Relaxed surfaces of CrAl3O6 (R-3)

Miller indices refer to the conventional cell with roughly a = 4.8 Å, c = 26.4 Å. A slab's termination, or an adsorbate's site, needn't be the most stable one. Unless it was free, the lattice is the bulk crystal's, which may come from another functional.

A (0001) slab (12 Al, 4 Cr and 24 O atoms), relaxed in r2SCAN:
40
Lattice="4.799 0 0 -2.3995 4.156 0 0 0 31.3983" pbc="T T F"
Al 0 0 7.9
O 0.812 1.481 7.982
O -1.523 2.712 7.982
O 0.711 4.119 7.982
Al 2.399 1.385 8.84
Al 0 2.771 9.092
O 1.683 0.07 10.106
O 3.897 1.422 10.106
O 1.619 2.664 10.106
Cr 0 0 11.127
Cr 2.399 1.385 11.459
O 0.709 1.292 12.466
O -1.635 2.896 12.466
O 0.926 4.124 12.466
Al 0 2.771 13.304
Al 0 0 13.786
O -0.735 1.498 14.62
O 1.469 2.771 14.62
O -0.735 4.043 14.62
Al 2.399 1.385 15.445
Al 0 2.771 15.952
O 3.134 0.113 16.776
O 0.93 1.385 16.776
O 3.134 2.658 16.776
Al 0 0 17.61
Al 2.399 1.385 18.093
O 1.473 0.032 18.93
O 4.034 1.26 18.93
O 1.691 2.864 18.93
Cr 0 2.771 19.938
Cr 0 0 20.269
O 0.781 1.492 21.291
O -1.498 2.734 21.291
O 0.717 4.086 21.291
Al 2.399 1.385 22.305
Al 0 2.771 22.556
O 1.689 0.037 23.414
O 3.923 1.444 23.414
O 1.587 2.675 23.414
Al 0 0 23.496

A (10-14) slab (18 Al, 6 Cr and 36 O atoms), relaxed in r2SCAN:
60
Lattice="4.799 0 0 0 10.4108 0 0 0 23.5801" pbc="T T F"
O 0.713 7.849 7.155
O 1.61 0.031 7.267
O 0.759 2.586 7.293
O 1.58 5.129 7.257
Cr 2.283 6.87 7.591
Al 2.246 1.705 7.693
Al 0.113 4.243 7.698
Al 0.119 9.553 7.66
O 3.848 0.619 8.185
O 3.323 3.169 8.201
O 3.858 5.696 8.153
O 3.348 8.503 8.159
Al 2.41 4.633 8.946
Cr 4.791 7.3 8.89
Al 2.416 9.895 8.926
Al 4.772 2.045 8.971
O 1.642 1.308 9.415
O 0.739 3.887 9.423
O 1.721 6.456 9.381
O 0.782 9.107 9.35
O 3.113 9.982 10.635
O 4.047 2.149 10.692
O 3.141 4.711 10.699
O 4.027 7.28 10.75
Al 2.394 1.373 11.082
Al 4.798 3.948 11.088
Al 2.409 6.492 11.098
Cr 4.796 9.089 11.13
O 0.926 0.276 11.799
O 1.459 2.811 11.802
O 0.941 5.388 11.778
O 1.473 7.923 11.781
Al 4.789 1.706 12.482
Al 2.4 4.251 12.492
Al 0.006 6.826 12.498
Cr 2.403 9.52 12.45
O 3.171 0.919 12.83
O 4.057 3.488 12.881
O 3.151 6.05 12.888
O 4.085 8.627 12.945
O 0.678 1.743 14.199
O 1.66 4.311 14.157
O 0.758 6.891 14.165
O 1.617 9.503 14.23
Al 4.788 3.566 14.634
Al 2.427 6.154 14.609
Cr 2.408 0.899 14.69
Al 4.783 8.715 14.654
O 3.34 2.503 15.427
O 3.875 5.03 15.378
O 3.35 7.579 15.395
O 3.85 10.107 15.421
Al 2.287 3.955 15.882
Al 0.154 6.494 15.887
Al 2.28 9.056 15.92
Cr 0.117 1.329 15.989
O 0.819 3.069 16.322
O 1.64 5.613 16.287
O 0.79 8.168 16.313
O 1.687 0.35 16.425
